Relaxed structures from a DFT study of these cases:
- octylphosphonic acid adsorbed on methylated amorphous SiO2 (a model of SiOCH), with 2.8 Si-CH3 and 1.4 OH per nm²
- the reaction OH* + OctPO3H2 → C8H18O3P* + H2O (OctPO3H2 = octylphosphonic acid) on methylated amorphous SiO2 (a model of SiOCH), with 2.8 Si-CH3 and 1.4 OH per nm²
- the reaction OctPO3H2 → C8H18O3P* + H* (by O-H scission, opening one of the surface's Si-O bonds; OctPO3H2 = octylphosphonic acid) on methylated amorphous SiO2 (a model of SiOCH), with 2.8 Si-CH3 and 1.4 OH per nm²

They can include metastable forms and reference structures, such as a clean host or a free molecule. Learned potentials proposed many of the starting structures, and made any amorphous part.

A slab (C16H59O115PSi58), relaxed in r2SCAN+rVV10 with the first 68 atoms held:
249
Lattice="16.9037 0 0 -0.0083 17.1644 0 0 0 35" pbc="T T F"
H 10.616 1.342 6
H 2.16 9.924 6
H 2.668 0.668 6.221
H 15.612 7.37 6.189
H 7.798 8.538 6.236
H 11.116 9.25 6.221
H 7.156 15.953 6.189
H 16.245 17.12 6.236
O 8.445 7.943 6.618
O 16.893 16.526 6.618
O 2.127 1.013 6.933
O 10.575 9.595 6.933
O 16.772 5.327 7.092
O 8.316 13.909 7.092
H 2.018 3.974 7.212
H 10.465 12.556 7.212
Si 10.798 1.415 7.449
Si 15.903 6.655 7.436
Si 2.342 9.997 7.449
Si 7.447 15.237 7.436
O 12.301 2.023 7.743
Si 9.534 8.569 7.654
O 3.845 10.605 7.743
Si 1.078 17.151 7.654
H 5.013 0.811 7.884
H 13.461 9.393 7.884
Si 1.007 4.649 8.027
Si 9.455 13.231 8.027
O 9.667 2.399 8.086
O 14.518 6.223 8.147
O 2.218 8.501 8.092
O 1.211 10.981 8.086
O 6.062 14.805 8.147
O 10.665 17.083 8.092
O 10.306 7.273 8.21
O 1.85 15.855 8.21
O 16.693 7.598 8.481
O 8.237 16.18 8.481
O 14.925 2.126 8.704
O 6.469 10.708 8.704
O 0.375 0.865 8.784
O 1.732 5.891 8.81
O 8.822 9.447 8.784
O 10.179 14.474 8.81
O 10.386 4.781 8.875
O 1.93 13.363 8.875
Si 13.327 1.973 9.001
O 0.263 3.551 8.951
Si 1.32 7.47 8.968
Si 4.871 10.555 9.001
O 8.71 12.133 8.951
Si 9.767 16.052 8.968
Si 16.445 2.143 9.301
Si 9.608 3.451 9.312
Si 10.825 6.255 9.346
Si 7.989 10.725 9.301
Si 1.152 12.034 9.312
Si 2.369 14.837 9.346
O 13.062 0.506 9.647
O 4.605 9.089 9.647
O 8.096 3.811 9.835
O 16.543 12.393 9.835
O 12.956 3.131 10.101
O 4.5 11.713 10.101
O 10.351 2.717 10.562
O 1.894 11.3 10.562
O 10.039 6.651 10.685
O 1.583 15.233 10.685
Si 5.175 0.871 9.332
Si 13.627 9.443 9.333
O 6.31 1.992 9.47
O 14.752 10.572 9.475
O 12.416 6.214 9.664
Si 14.007 6.519 9.67
O 3.96 14.795 9.662
Si 5.55 15.106 9.672
O 14.199 8.083 9.992
O 5.732 16.671 9.99
O 3.825 1.246 10.153
O 12.272 9.798 10.157
O 1.276 7.916 10.516
O 9.72 16.505 10.512
Si 7 2.903 10.582
Si 15.454 11.479 10.583
O 14.904 5.761 10.81
O 6.452 14.357 10.814
O 16.469 1.989 10.903
O 7.999 10.57 10.902
Si 13.205 0.091 11.21
Si 4.761 8.684 11.216
O 5.824 3.768 11.289
O 14.279 12.342 11.295
O 6.188 8.023 11.496
O 10.525 11.079 11.522
O 14.624 16.582 11.47
O 7.911 1.994 11.584
O 2.093 2.512 11.56
O 16.363 10.569 11.583
Si 3.277 1.403 11.672
Si 13.152 2.985 11.711
O 3.551 7.75 11.717
Si 11.709 9.986 11.663
Si 4.688 11.58 11.716
O 11.989 16.327 11.718
Si 9.47 2.358 11.92
Si 0.546 2.754 11.939
O 0.132 4.351 11.89
Si 1.019 10.939 11.919
Si 8.982 11.339 11.934
O 8.581 12.935 11.867
Si 10.421 16.676 11.948
Si 15.478 4.867 12.039
Si 1.984 8.093 11.951
Si 7.029 13.462 12.044
O 13.113 1.432 12.097
O 14.627 3.507 12.052
Si 10.055 7.347 12.138
O 4.65 10.026 12.098
O 6.157 12.115 12.064
Si 1.61 15.947 12.128
O 2.75 17.116 12.217
O 8.655 8.082 12.333
O 11.218 8.524 12.256
O 0.194 16.673 12.316
O 10.175 1.027 12.515
O 1.718 9.608 12.518
O 4.447 2.011 12.644
O 12.865 10.604 12.65
O 12.158 3.726 12.749
O 3.677 12.314 12.741
Si 5.173 3.478 12.755
Si 7.128 7.896 12.806
Si 13.612 12.063 12.752
Si 15.575 16.444 12.764
O 9.39 3.648 12.882
O 0.915 12.244 12.867
O 1.404 7.069 13.031
O 9.828 15.656 13.023
O 10.212 6.177 13.24
O 15.338 14.923 13.25
O 6.865 6.379 13.297
O 12.571 13.171 13.322
O 1.72 14.797 13.265
O 0.37 2.172 13.423
O 4.111 4.55 13.356
O 8.845 10.773 13.421
O 15.333 5.466 13.54
O 6.93 14.063 13.546
O 6.462 3.668 13.74
H 0.788 4.755 13.73
O 14.892 12.23 13.76
H 9.229 13.325 13.762
O 15.308 0.437 13.888
O 6.875 9.07 13.902
Si 9.672 4.825 13.969
H 12.128 8.223 13.95
Si 1.217 13.41 13.955
Si 15.284 13.721 14.34
Si 12.183 3.607 14.405
Si 6.834 5.152 14.356
Si 3.746 12.231 14.408
Si 16.159 1.704 14.501
Si 7.764 10.305 14.548
O 0.988 5.068 14.623
Si 1.609 6.583 14.575
O 9.485 13.649 14.636
Si 10.052 15.18 14.567
H 11.437 1.332 14.678
H 13.192 1.359 14.73
O 12.645 7.967 14.731
H 2.989 9.956 14.714
H 4.749 9.983 14.747
O 15.292 3.024 14.817
O 6.873 11.624 14.836
Si 14.95 4.62 14.915
O 8.354 5.046 14.886
Si 4.084 5.08 14.938
O 2.359 12.889 14.942
O 4.881 13.248 14.92
Si 6.503 13.212 14.918
O 16.8 13.629 14.889
Si 12.534 13.718 14.897
O 11.651 15.078 14.918
C 12.299 1.893 15.041
O 10.819 4.288 14.952
O 13.313 4.63 14.974
O 3.193 6.438 14.954
C 3.857 10.52 15.059
O 5.626 5.471 15.383
H 16.712 8.014 15.423
O 14.081 14.098 15.353
H 8.229 16.558 15.433
H 9.809 0.154 15.691
C 0.83 7.782 15.727
H 1.4 8.714 15.722
H 10.994 11.971 15.702
C 9.263 16.368 15.722
H 2.516 3.37 15.762
O 10.317 7.954 15.788
O 16.851 1.263 15.894
H 9.139 9.134 15.903
O 8.483 9.873 15.904
H 0.21 0.349 16.015
H 14.094 9.645 15.996
H 12.708 11.573 15.955
C 11.963 12.37 16.001
H 12.26 1.918 16.132
H 4.208 2.923 16.06
C 3.492 3.749 16.06
H 12.502 5.81 16.055
P 11.77 7.855 16.059
H 3.83 10.559 16.151
C 15.508 5.355 16.496
H 15.374 6.436 16.496
C 7.037 13.95 16.508
H 16.085 10.854 16.601
H 6.812 15.015 16.556
H 16.546 5.123 16.716
O 12.278 6.51 16.702
H 8.091 13.791 16.716
H 0.815 7.414 16.754
H 9.278 16.012 16.752
C 13.914 9.314 17.024
H 11.901 12.701 17.04
H 3.422 4.118 17.086
H 14.447 8.363 17.127
H 11.837 9.985 17.088
H 1.324 12.029 17.076
C 12.415 9.068 17.213
H 14.877 4.946 17.289
H 6.45 13.455 17.286
H 3.494 13.316 17.469
H 16.533 9.601 17.738
C 15.998 10.555 17.655
H 13.984 11.277 17.919
C 14.527 10.328 17.983
C 1.26 11.76 18.136
H 12.198 8.688 18.216
H 1.77 10.792 18.237
H 16.185 12.559 18.418
C 16.698 11.594 18.519
C 3.449 12.982 18.508
H 3.999 12.039 18.579
H 1.476 13.762 18.881
H 14.422 9.98 19.016
C 2.004 12.805 18.958
H 3.974 13.717 19.12
H 16.62 11.311 19.576
H 1.974 12.524 20.017

A slab (C8H40O112Si58), relaxed in r2SCAN+rVV10 with the first 68 atoms held:
218
Lattice="16.9037 0 0 -0.0083 17.1644 0 0 0 35" pbc="T T F"
H 10.616 1.342 6
H 2.16 9.924 6
H 2.668 0.668 6.221
H 15.612 7.37 6.189
H 7.798 8.538 6.236
H 11.116 9.25 6.221
H 7.156 15.953 6.189
H 16.245 17.12 6.236
O 8.445 7.943 6.618
O 16.893 16.526 6.618
O 2.127 1.013 6.933
O 10.575 9.595 6.933
O 16.772 5.327 7.092
O 8.316 13.909 7.092
H 2.018 3.974 7.212
H 10.465 12.556 7.212
Si 10.798 1.415 7.449
Si 15.903 6.655 7.436
Si 2.342 9.997 7.449
Si 7.447 15.237 7.436
O 12.301 2.023 7.743
Si 9.534 8.569 7.654
O 3.845 10.605 7.743
Si 1.078 17.151 7.654
H 5.013 0.811 7.884
H 13.461 9.393 7.884
Si 1.007 4.649 8.027
Si 9.455 13.231 8.027
O 9.667 2.399 8.086
O 14.518 6.223 8.147
O 2.218 8.501 8.092
O 1.211 10.981 8.086
O 6.062 14.805 8.147
O 10.665 17.083 8.092
O 10.306 7.273 8.21
O 1.85 15.855 8.21
O 16.693 7.598 8.481
O 8.237 16.18 8.481
O 14.925 2.126 8.704
O 6.469 10.708 8.704
O 0.375 0.865 8.784
O 1.732 5.891 8.81
O 8.822 9.447 8.784
O 10.179 14.474 8.81
O 10.386 4.781 8.875
O 1.93 13.363 8.875
Si 13.327 1.973 9.001
O 0.263 3.551 8.951
Si 1.32 7.47 8.968
Si 4.871 10.555 9.001
O 8.71 12.133 8.951
Si 9.767 16.052 8.968
Si 16.445 2.143 9.301
Si 9.608 3.451 9.312
Si 10.825 6.255 9.346
Si 7.989 10.725 9.301
Si 1.152 12.034 9.312
Si 2.369 14.837 9.346
O 13.062 0.506 9.647
O 4.605 9.089 9.647
O 8.096 3.811 9.835
O 16.543 12.393 9.835
O 12.956 3.131 10.101
O 4.5 11.713 10.101
O 10.351 2.717 10.562
O 1.894 11.3 10.562
O 10.039 6.651 10.685
O 1.583 15.233 10.685
Si 5.176 0.87 9.331
Si 13.624 9.451 9.331
O 6.309 1.992 9.47
O 14.757 10.573 9.47
O 12.416 6.212 9.663
Si 14.006 6.524 9.669
O 3.96 14.795 9.663
Si 5.55 15.107 9.669
O 14.19 8.088 9.99
O 5.734 16.671 9.99
O 3.825 1.241 10.151
O 12.273 9.824 10.151
O 1.278 7.916 10.516
O 9.725 16.497 10.516
Si 7.003 2.9 10.581
Si 15.451 11.482 10.581
O 14.91 5.77 10.806
O 6.455 14.353 10.805
O 16.466 1.989 10.904
O 8.01 10.572 10.904
Si 13.213 0.1 11.212
Si 4.758 8.683 11.213
O 5.828 3.765 11.293
O 14.275 12.347 11.292
O 2.093 2.512 11.55
O 6.186 8.015 11.478
O 14.633 16.596 11.477
O 7.912 1.989 11.582
O 16.36 10.571 11.582
O 10.541 11.093 11.55
Si 3.273 1.4 11.668
Si 13.145 2.997 11.715
O 3.552 7.752 11.72
Si 11.721 9.982 11.668
Si 4.689 11.58 11.715
O 11.999 16.333 11.72
Si 9.472 2.357 11.918
Si 0.548 2.758 11.934
O 0.136 4.352 11.877
Si 1.016 10.939 11.918
Si 8.995 11.34 11.934
O 8.583 12.935 11.878
Si 15.485 4.879 12.037
Si 1.983 8.094 11.952
Si 7.029 13.463 12.037
Si 10.431 16.675 11.952
O 13.118 1.441 12.097
O 14.617 3.529 12.063
Si 10.068 7.357 12.132
O 4.663 10.024 12.097
O 6.161 12.113 12.062
Si 1.611 15.94 12.132
O 11.205 8.531 12.215
O 2.748 17.114 12.216
O 8.653 8.078 12.338
O 0.195 16.659 12.338
O 10.174 1.026 12.517
O 1.718 9.609 12.517
O 4.443 2.007 12.643
O 12.891 10.589 12.643
O 12.137 3.728 12.743
O 3.681 12.311 12.743
Si 5.173 3.47 12.755
Si 7.125 7.876 12.782
Si 13.621 12.052 12.755
Si 15.571 16.457 12.781
O 9.375 3.66 12.866
O 0.919 12.243 12.865
O 1.409 7.069 13.034
O 9.857 15.65 13.034
O 10.198 6.203 13.263
O 6.858 6.364 13.281
O 1.741 14.787 13.264
O 15.303 14.946 13.281
O 0.382 2.179 13.42
O 4.119 4.547 13.359
O 8.829 10.761 13.421
O 12.566 13.13 13.358
O 15.374 5.49 13.535
O 6.918 14.075 13.534
O 6.464 3.654 13.744
H 0.781 4.752 13.738
O 14.912 12.235 13.744
H 9.227 13.334 13.737
O 15.314 0.461 13.895
O 6.86 9.044 13.896
Si 9.676 4.824 13.957
Si 1.219 13.406 13.957
Si 6.834 5.139 14.346
Si 15.281 13.721 14.346
Si 12.198 3.647 14.41
Si 3.742 12.231 14.41
Si 16.172 1.726 14.505
Si 7.713 10.311 14.506
O 1.024 5.056 14.623
Si 1.621 6.579 14.575
O 9.471 13.637 14.622
Si 10.068 15.159 14.575
H 11.451 1.371 14.713
H 13.208 1.394 14.723
H 2.997 9.955 14.721
H 4.754 9.979 14.719
O 15.323 3.053 14.826
O 6.861 11.638 14.821
O 10.809 4.289 14.949
Si 14.951 4.647 14.907
O 13.332 4.668 14.923
Si 4.091 5.081 14.939
O 8.355 5.059 14.88
O 2.352 12.871 14.949
Si 6.493 13.232 14.905
O 4.873 13.256 14.922
O 16.802 13.643 14.88
Si 12.537 13.66 14.939
O 3.208 6.444 14.955
O 11.654 15.023 14.957
C 12.323 1.932 15.052
C 3.871 10.517 15.053
O 5.637 5.472 15.38
H 16.711 7.979 15.434
O 14.083 14.051 15.381
H 8.253 16.559 15.432
H 9.841 0.135 15.689
C 0.838 7.775 15.727
H 1.389 8.718 15.693
C 9.284 16.357 15.725
H 2.533 3.365 15.769
H 10.98 11.942 15.761
O 16.87 1.278 15.894
O 8.405 9.874 15.901
H 0.232 0.364 16.006
H 8.71 8.972 16.007
H 12.311 1.959 16.144
H 4.227 2.932 16.072
C 3.506 3.753 16.068
H 3.867 10.545 16.146
H 12.675 11.509 16.066
C 11.952 12.329 16.063
C 15.498 5.379 16.495
H 15.276 6.445 16.543
C 7.041 13.96 16.495
H 6.814 15.024 16.55
H 16.553 5.221 16.693
H 8.098 13.805 16.69
H 0.846 7.425 16.759
H 9.293 16.008 16.758
H 3.431 4.126 17.091
H 11.873 12.698 17.088
H 14.917 4.887 17.279
H 6.465 13.46 17.278
